Relaxed structures from a DFT study of Zn on Ga's site at the As core of the 90° Shockley partial in GaAs (F-43m)

They can include metastable forms and reference structures, such as a clean host or a free molecule. Learned potentials proposed many of the starting structures, and made any amorphous part.

The defect in the dipole's cell (As288Ga287Zn, charge -2, net moment 1 μB), relaxed in r2SCAN:
576
Lattice="19.6274 -19.6999 0.0151 21.968 19.6999 -0.0305 0 0 16.0337" pbc="T T T"
As 20.434 -16.827 0.026
Ga 22.722 -15.997 0.02
As 15.674 -13.539 0.017
As 22.625 -13.538 0.012
Ga 17.993 -12.717 0.017
As 17.966 -10.253 0.011
As 10.98 -10.249 0.026
Ga 20.285 -9.436 0.007
As 20.323 -6.976 0.005
Ga 22.641 -6.152 -0.002
Ga 29.515 -6.183 0.006
Ga 8.596 -6.114 0.021
Ga 15.701 -6.139 0.001
As 36.228 -3.793 -0.008
As 8.504 -3.657 0.022
As 29.585 -3.73 -0.007
Ga 3.814 -2.867 0.026
Ga 18.188 -2.867 -0.002
As 18.53 -0.423 -0.002
As 35.43 2.808 0.003
As 21.142 2.872 -0.009
Ga 30.61 3.627 0.038
Ga 37.735 3.696 -0.001
Ga 16.643 3.755 -0.004
As 30.599 6.116 0.028
As 16.711 6.19 0
As 23.585 6.162 -0.007
Ga 19.006 6.995 -0.005
Ga 25.919 6.972 -0.004
Ga 32.939 6.957 0
As 19.023 9.44 0.001
As 25.949 9.436 -0.002
Ga 14.43 10.217 0.016
Ga 21.322 10.264 -0.005
Ga 28.275 10.263 0.009
As 21.283 12.717 -0.002
As 28.247 12.727 -0.003
Ga 16.689 13.474 -0.007
Ga 23.585 13.541 -0.005
As 23.479 15.995 -0.006
Ga 18.848 16.8 -0.007
As 3.471 -0.416 0.099
Ga 1.135 0.415 0.054
Ga 7.912 0.399 0.062
As 14.403 12.651 0.052
Ga 31.899 -2.964 0.195
Ga 13.888 0.621 0.269
As 32.47 -0.588 0.681
Ga 11.645 0.611 1.303
As 34.726 -0.62 1.774
Ga 12.178 -6.049 1.946
As 12.241 -3.566 1.854
As 28.784 -0.471 1.91
Ga 24.331 0.423 1.917
As 10.971 2.933 1.895
Ga 8.704 7.013 1.943
As 16.975 -16.822 2.025
Ga 19.277 -15.991 2.027
As 19.166 -13.537 2.019
As 26.046 -13.505 1.989
Ga 14.463 -12.753 2.021
Ga 21.471 -12.718 2.013
As 14.463 -10.266 2.013
As 21.438 -10.262 2.008
As 28.306 -10.256 1.984
Ga 30.616 -9.502 1.994
Ga 9.818 -9.388 2.033
Ga 16.796 -9.437 2.017
Ga 23.739 -9.433 2.004
As 30.608 -7.079 1.997
As 16.838 -6.966 2.02
As 23.769 -6.981 2
As 9.829 -6.895 2.021
Ga 19.174 -6.153 2.01
Ga 26.075 -6.17 1.991
As 5.029 -3.67 2.037
As 19.303 -3.692 2.013
As 26.168 -3.716 1.983
Ga 35.109 -3.033 2.017
Ga 21.641 -2.858 1.993
Ga 28.476 -2.925 1.985
Ga 14.683 -2.807 1.979
As 21.971 -0.41 1.977
Ga 17.499 0.413 2.028
Ga 39.271 0.422 2
As 4.24 2.871 2.008
As 17.717 2.871 2
As 24.64 2.871 1.978
Ga 34.143 3.551 2.005
Ga 20.021 3.7 1.999
Ga 27.021 3.659 1.98
Ga 6.493 3.754 1.965
Ga 13.213 3.823 1.966
As 27.092 6.135 1.994
As 34.097 6.064 1.997
As 13.272 6.24 1.997
As 20.129 6.156 2
Ga 15.576 6.99 2.005
Ga 22.44 6.986 1.999
Ga 29.44 6.95 2.034
As 15.581 9.424 2.018
As 22.474 9.444 2.002
As 29.462 9.438 2.015
Ga 17.871 10.247 2.008
Ga 24.79 10.269 2.002
As 17.829 12.691 2.012
As 24.763 12.73 2.002
Ga 20.114 13.526 2.003
Ga 27.081 13.569 2.007
As 20.004 15.976 1.998
Ga 22.282 16.815 1.994
As 21.965 19.272 2.005
Ga 32.896 -6.298 2.103
Ga 7.349 -2.791 2.071
As 15.21 -0.398 2.059
Ga 4.662 0.423 2.082
As 31.696 2.763 2.108
As 32.857 -3.878 2.211
As 7.044 -0.337 2.211
Ga 31.053 0.357 2.393
As 11.757 -0.359 3.633
Ga 11.193 -2.748 3.915
As 38.074 -0.432 3.944
Ga 27.655 0.393 3.881
Ga 35.676 0.391 3.926
Ga 9.86 3.803 3.925
As 9.847 6.234 3.939
As 20.436 -16.827 4.03
Ga 22.727 -15.998 4.029
As 15.67 -13.55 4.022
As 22.616 -13.547 4.018
Ga 17.991 -12.726 4.02
Ga 24.907 -12.723 4.008
As 10.981 -10.265 4.029
As 17.967 -10.264 4.016
As 24.863 -10.277 4.006
Ga 27.159 -9.477 3.993
Ga 13.303 -9.391 4.009
Ga 20.285 -9.444 4.011
As 20.324 -6.986 4.008
As 27.156 -7.045 3.997
As 13.322 -6.899 3.986
Ga 29.467 -6.33 3.999
Ga 22.637 -6.155 4.001
Ga 15.678 -6.11 4.022
Ga 8.675 -6.001 4.032
As 29.456 -3.918 3.979
As 22.756 -3.7 3.994
As 15.777 -3.643 4.029
As 8.703 -3.493 4.037
Ga 3.784 -2.877 4.028
Ga 25.073 -2.876 3.983
Ga 18.159 -2.849 4.014
As 3.447 -0.422 4.028
As 25.347 -0.424 3.959
Ga 1.125 0.416 4.015
Ga 14.055 0.398 4.046
Ga 20.871 0.42 4.015
As 28.153 2.823 4.011
As 35.407 2.845 4.002
As 14.286 2.872 3.955
As 21.156 2.871 3.998
As 7.576 2.998 3.993
Ga 16.581 3.687 3.998
Ga 23.492 3.699 3.988
Ga 37.741 3.686 3.991
As 16.682 6.142 4.008
As 23.599 6.162 3.997
Ga 32.942 6.937 4.01
Ga 12.138 7.021 3.999
Ga 18.982 6.966 4.004
Ga 25.933 6.982 3.997
As 12.129 9.445 4.003
As 19.01 9.418 4.009
As 25.973 9.454 4.001
Ga 14.44 10.198 4.032
Ga 21.308 10.252 4.006
Ga 28.303 10.302 4.012
As 21.27 12.706 4.007
As 28.308 12.787 4.005
Ga 16.684 13.491 4.025
Ga 23.571 13.532 4.003
As 23.457 15.986 3.999
Ga 18.842 16.817 3.996
As 36.225 -3.763 4.051
As 18.521 -0.405 4.071
Ga 30.579 3.608 4.107
As 30.595 6.099 4.062
As 14.42 12.621 4.071
Ga 31.673 -3.046 4.206
Ga 8.079 0.61 4.295
As 31.138 -0.642 4.69
Ga 10.315 0.603 5.33
As 28.851 -0.634 5.743
As 10.944 2.927 5.907
As 16.951 -16.83 6.032
Ga 19.261 -16.005 6.032
As 19.155 -13.546 6.029
As 26.043 -13.505 6.026
Ga 14.502 -12.712 6.028
Ga 21.462 -12.729 6.024
As 21.426 -10.271 6.019
As 28.306 -10.262 5.997
As 14.481 -10.24 6.011
Ga 30.609 -9.48 6.022
Ga 9.82 -9.398 6.035
Ga 16.811 -9.428 6.019
Ga 23.728 -9.447 6.008
As 30.598 -7.056 6.029
As 16.851 -6.967 6.011
As 23.749 -6.998 6.008
As 9.829 -6.904 6.033
Ga 19.184 -6.154 6.011
Ga 26.055 -6.205 6.003
Ga 12.175 -6.053 6.011
As 26.117 -3.76 5.996
As 5.003 -3.699 6.021
As 19.314 -3.699 6.005
As 12.229 -3.564 6.007
Ga 28.419 -3.037 5.969
Ga 21.65 -2.866 6.002
Ga 35.055 -2.92 6.036
Ga 7.308 -2.811 6.019
As 34.748 -0.462 5.985
As 21.983 -0.419 6.009
Ga 24.303 0.433 5.985
Ga 39.234 0.41 5.964
As 4.233 2.875 6.021
As 17.696 2.866 6.008
As 24.624 2.879 6
Ga 13.234 3.718 5.969
Ga 20.015 3.687 6
Ga 26.987 3.689 5.992
Ga 34.231 3.672 6.047
Ga 6.497 3.755 6.022
As 20.124 6.147 6.006
As 34.15 6.143 6.017
As 13.258 6.166 5.988
As 27.082 6.154 6.009
Ga 8.708 7.002 5.961
Ga 15.556 6.965 6.015
Ga 22.438 6.974 6.001
Ga 29.429 6.966 6.045
As 15.574 9.405 6.036
As 22.471 9.432 6.006
As 29.458 9.447 6.023
Ga 17.866 10.233 6.014
Ga 24.786 10.254 6.005
As 17.831 12.678 6.021
As 24.753 12.714 6.003
Ga 20.111 13.534 6.009
Ga 27.067 13.548 6.001
As 20.002 15.989 6.005
Ga 22.283 16.825 6.002
As 21.972 19.284 5.985
Ga 32.894 -6.282 6.081
Ga 14.64 -2.78 6.056
As 6.757 -0.401 6.098
Ga 4.476 0.412 6.063
Ga 17.324 0.421 6.068
As 31.896 2.827 6.124
As 32.848 -3.859 6.15
As 14.93 -0.329 6.197
Ga 32.463 0.425 6.417
As 10.203 -0.386 7.638
Ga 10.816 -2.774 7.915
As 25.495 -0.424 7.926
Ga 27.895 0.406 7.879
Ga 9.874 3.774 7.926
As 20.427 -16.829 8.038
Ga 22.716 -16.002 8.034
As 15.673 -13.541 8.037
As 22.619 -13.544 8.028
Ga 17.992 -12.718 8.036
Ga 24.9 -12.686 8.017
As 10.981 -10.259 8.044
As 17.965 -10.255 8.029
As 24.87 -10.245 8.015
Ga 13.312 -9.421 8.02
Ga 20.283 -9.438 8.024
Ga 27.173 -9.448 8.001
As 20.32 -6.979 8.022
As 27.183 -7.007 8.01
As 13.353 -6.945 7.993
Ga 22.637 -6.155 8.016
Ga 29.485 -6.221 8.027
Ga 8.597 -6.115 8.037
Ga 15.701 -6.141 8.018
As 29.519 -3.784 8.012
As 36.205 -3.763 8.03
As 8.505 -3.658 8.038
As 15.83 -3.684 8.011
As 22.759 -3.695 8.011
Ga 3.811 -2.866 8.038
Ga 18.19 -2.869 8.014
Ga 25.081 -2.866 8.001
As 18.532 -0.424 8.013
As 38.2 -0.434 7.997
Ga 35.867 0.349 8.011
Ga 1.115 0.412 8.048
Ga 20.854 0.42 7.995
As 28.19 2.849 7.973
As 35.434 2.811 8.037
As 7.631 2.88 8.002
As 21.143 2.87 8.008
As 14.361 3.003 8.006
Ga 23.478 3.703 8.004
Ga 37.738 3.694 8.022
Ga 16.643 3.754 8.014
As 30.603 6.099 8.044
As 9.842 6.207 7.96
As 16.712 6.189 8.02
As 23.585 6.16 8.01
Ga 32.943 6.944 8.029
Ga 12.139 6.986 7.989
Ga 19.006 6.994 8.011
Ga 25.918 6.971 8.015
As 12.134 9.415 7.998
As 19.024 9.44 8.018
As 25.95 9.435 8.014
Ga 14.429 10.22 8.038
Ga 21.321 10.266 8.01
Ga 28.275 10.262 8.026
As 21.281 12.719 8.011
As 28.247 12.727 8.013
Ga 16.675 13.498 8.016
Ga 23.583 13.543 8.008
As 23.477 15.997 8.003
Ga 18.833 16.808 8.01
As 3.457 -0.415 8.101
Ga 7.913 0.398 8.077
Ga 30.603 3.605 8.097
As 14.397 12.655 8.08
Ga 31.807 -3.002 8.182
Ga 13.889 0.621 8.286
As 32.283 -0.653 8.588
Ga 11.646 0.612 9.32
As 12.241 -3.567 9.87
As 34.693 -0.521 9.949
Ga 24.326 0.422 9.941
As 10.971 2.934 9.912
As 16.973 -16.826 10.047
Ga 19.273 -15.995 10.044
As 19.166 -13.539 10.036
As 26.046 -13.506 10.006
Ga 14.463 -12.757 10.045
Ga 21.469 -12.72 10.03
As 14.464 -10.268 10.032
As 21.435 -10.264 10.026
As 28.307 -10.256 10.001
Ga 30.618 -9.497 10.013
Ga 9.819 -9.39 10.05
Ga 16.796 -9.437 10.035
Ga 23.736 -9.437 10.023
As 30.61 -7.074 10.016
As 16.838 -6.967 10.037
As 23.762 -6.985 10.019
As 9.829 -6.896 10.036
Ga 19.174 -6.154 10.028
Ga 26.067 -6.177 10.013
Ga 12.178 -6.049 9.963
As 5.027 -3.669 10.05
As 19.303 -3.693 10.031
As 26.156 -3.724 10.008
Ga 21.642 -2.859 10.014
Ga 28.46 -2.933 10.016
Ga 35.104 -2.92 10.048
Ga 14.684 -2.808 9.995
As 28.746 -0.479 9.953
As 21.968 -0.411 9.996
Ga 17.501 0.412 10.044
Ga 39.286 0.417 10.008
As 4.238 2.871 10.023
As 17.718 2.87 10.017
As 24.64 2.87 9.996
Ga 20.022 3.699 10.016
Ga 27.02 3.66 10.008
Ga 6.491 3.753 9.98
Ga 13.213 3.824 9.984
As 27.093 6.135 10.011
As 34.1 6.053 10.026
As 13.271 6.242 10.015
As 20.13 6.154 10.016
Ga 8.704 7.014 9.96
Ga 15.575 6.994 10.023
Ga 22.44 6.986 10.015
As 15.58 9.428 10.038
As 22.474 9.444 10.017
As 29.463 9.435 10.028
Ga 17.87 10.251 10.021
Ga 24.789 10.27 10.018
As 17.829 12.694 10.021
As 24.762 12.731 10.016
Ga 20.114 13.529 10.015
Ga 27.08 13.57 10.021
As 20.005 15.977 10.007
Ga 22.283 16.814 10.004
As 21.976 19.271 10.009
Ga 32.888 -6.251 10.12
Ga 7.347 -2.791 10.085
As 15.211 -0.398 10.075
Ga 4.654 0.423 10.089
As 31.707 2.738 10.141
Ga 34.158 3.534 10.054
Ga 29.442 6.946 10.052
As 32.855 -3.828 10.208
As 7.038 -0.337 10.223
Ga 31.023 0.333 10.409
As 11.756 -0.359 11.65
Ga 11.192 -2.748 11.931
Ga 27.636 0.399 11.916
Ga 9.859 3.805 11.942
As 20.435 -16.828 12.047
Ga 22.725 -15.999 12.045
As 15.678 -13.546 12.043
As 22.617 -13.547 12.035
Ga 17.994 -12.722 12.039
Ga 24.907 -12.723 12.025
As 10.981 -10.262 12.047
As 17.97 -10.261 12.034
As 24.865 -10.277 12.023
Ga 27.16 -9.475 12.01
Ga 13.303 -9.389 12.026
Ga 20.287 -9.442 12.03
As 20.325 -6.985 12.027
As 27.159 -7.044 12.015
As 13.323 -6.898 12.003
Ga 29.468 -6.321 12.016
Ga 22.638 -6.154 12.022
Ga 15.679 -6.109 12.039
Ga 8.674 -6 12.047
As 29.471 -3.914 11.999
As 36.241 -3.76 12.042
As 22.756 -3.7 12.016
As 15.777 -3.642 12.046
Ga 3.784 -2.877 12.042
Ga 25.073 -2.877 12.01
Ga 18.159 -2.849 12.032
As 3.453 -0.422 12.042
As 25.335 -0.424 11.986
As 38.194 -0.43 12.002
Ga 1.133 0.416 12.026
Ga 20.869 0.42 12.033
Ga 35.831 0.377 11.951
As 28.159 2.825 12.029
As 35.425 2.83 12.05
As 14.286 2.872 11.971
As 21.156 2.871 12.015
As 7.575 2.999 12.01
Ga 16.581 3.687 12.015
Ga 23.492 3.7 12.005
Ga 37.737 3.69 12.017
As 16.682 6.142 12.024
As 9.848 6.236 11.957
As 23.599 6.163 12.013
Ga 32.941 6.94 12.031
Ga 12.138 7.025 12.016
Ga 18.982 6.966 12.019
Ga 25.933 6.984 12.013
As 12.131 9.45 12.021
As 19.011 9.417 12.02
As 25.972 9.456 12.017
Ga 14.437 10.218 12.047
Ga 21.309 10.253 12.021
Ga 28.303 10.302 12.026
As 21.271 12.706 12.02
As 28.307 12.788 12.019
Ga 16.689 13.503 12.032
Ga 23.572 13.532 12.017
As 23.458 15.986 12.012
Ga 18.861 16.817 12.015
As 8.701 -3.492 12.052
As 18.52 -0.406 12.089
Ga 14.055 0.398 12.062
Ga 30.601 3.605 12.148
As 30.595 6.098 12.074
As 14.418 12.645 12.082
Ga 31.677 -2.994 12.211
Ga 8.074 0.61 12.31
As 31.215 -0.607 12.738
Ga 10.312 0.602 13.345
As 28.887 -0.621 13.739
As 10.943 2.926 13.923
As 19.161 -13.542 14.046
As 26.045 -13.503 14.043
Ga 14.5 -12.706 14.042
Ga 21.467 -12.724 14.041
As 21.431 -10.268 14.036
As 28.311 -10.255 14.014
As 14.483 -10.235 14.028
Ga 30.613 -9.469 14.04
Ga 9.819 -9.393 14.049
Ga 16.812 -9.425 14.035
Ga 23.732 -9.442 14.026
As 16.852 -6.964 14.028
As 23.757 -6.993 14.026
As 30.61 -7.043 14.043
As 9.828 -6.9 14.049
Ga 19.185 -6.153 14.029
Ga 26.064 -6.197 14.021
Ga 12.174 -6.051 14.027
As 26.138 -3.753 14.017
As 5.001 -3.698 14.039
As 19.313 -3.697 14.023
As 12.228 -3.563 14.024
Ga 28.442 -3.013 13.982
Ga 21.649 -2.865 14.022
Ga 35.103 -2.91 14.03
Ga 7.306 -2.81 14.036
As 34.804 -0.483 13.95
As 21.978 -0.418 14.03
Ga 24.297 0.435 14.009
Ga 39.316 0.415 13.999
As 4.233 2.876 14.038
As 17.696 2.866 14.024
As 24.623 2.881 14.017
Ga 13.233 3.718 13.985
Ga 20.015 3.688 14.016
Ga 26.988 3.692 14.005
Ga 6.497 3.756 14.039
As 20.124 6.148 14.022
As 34.153 6.149 14.034
As 13.259 6.166 14.004
As 27.082 6.157 14.024
Ga 8.71 7.007 13.978
Ga 15.556 6.968 14.028
Ga 22.438 6.975 14.017
As 15.574 9.408 14.046
As 22.47 9.434 14.022
As 29.457 9.452 14.037
Ga 17.869 10.23 14.026
Ga 24.786 10.256 14.021
As 17.838 12.672 14.026
As 24.752 12.715 14.02
Ga 20.118 13.529 14.027
Ga 27.067 13.548 14.017
As 20.015 15.98 14.023
Ga 22.294 16.822 14.023
As 22.028 19.283 14.022
As 16.962 -16.83 14.055
Ga 19.266 -16.001 14.053
Ga 32.902 -6.248 14.096
Ga 14.639 -2.779 14.073
As 6.755 -0.4 14.115
Ga 4.474 0.413 14.082
Ga 17.323 0.421 14.085
As 31.883 2.806 14.139
Ga 34.196 3.675 14.055
Ga 29.43 6.971 14.056
As 32.875 -3.823 14.157
As 14.93 -0.329 14.213
Zn 32.595 0.465 14.438
As 10.202 -0.386 15.654
Ga 10.815 -2.773 15.932
As 25.507 -0.419 15.941
Ga 27.917 0.408 15.861
Ga 35.925 0.358 15.905
Ga 9.873 3.773 15.942
Ga 24.906 -12.677 16.035
As 24.881 -10.233 16.031
Ga 13.312 -9.416 16.035
Ga 27.185 -9.43 16.017
As 27.209 -6.983 16.025
As 13.353 -6.941 16.01
As 15.829 -3.683 16.028
As 22.764 -3.692 16.027
Ga 25.087 -2.859 16.012
As 38.241 -0.437 16.012
Ga 20.851 0.422 16.013
As 7.631 2.88 16.019
As 28.196 2.854 15.983
As 14.361 3.002 16.022
Ga 23.477 3.705 16.019
As 9.842 6.207 15.976
Ga 12.14 6.986 16.005
As 12.135 9.415 16.013
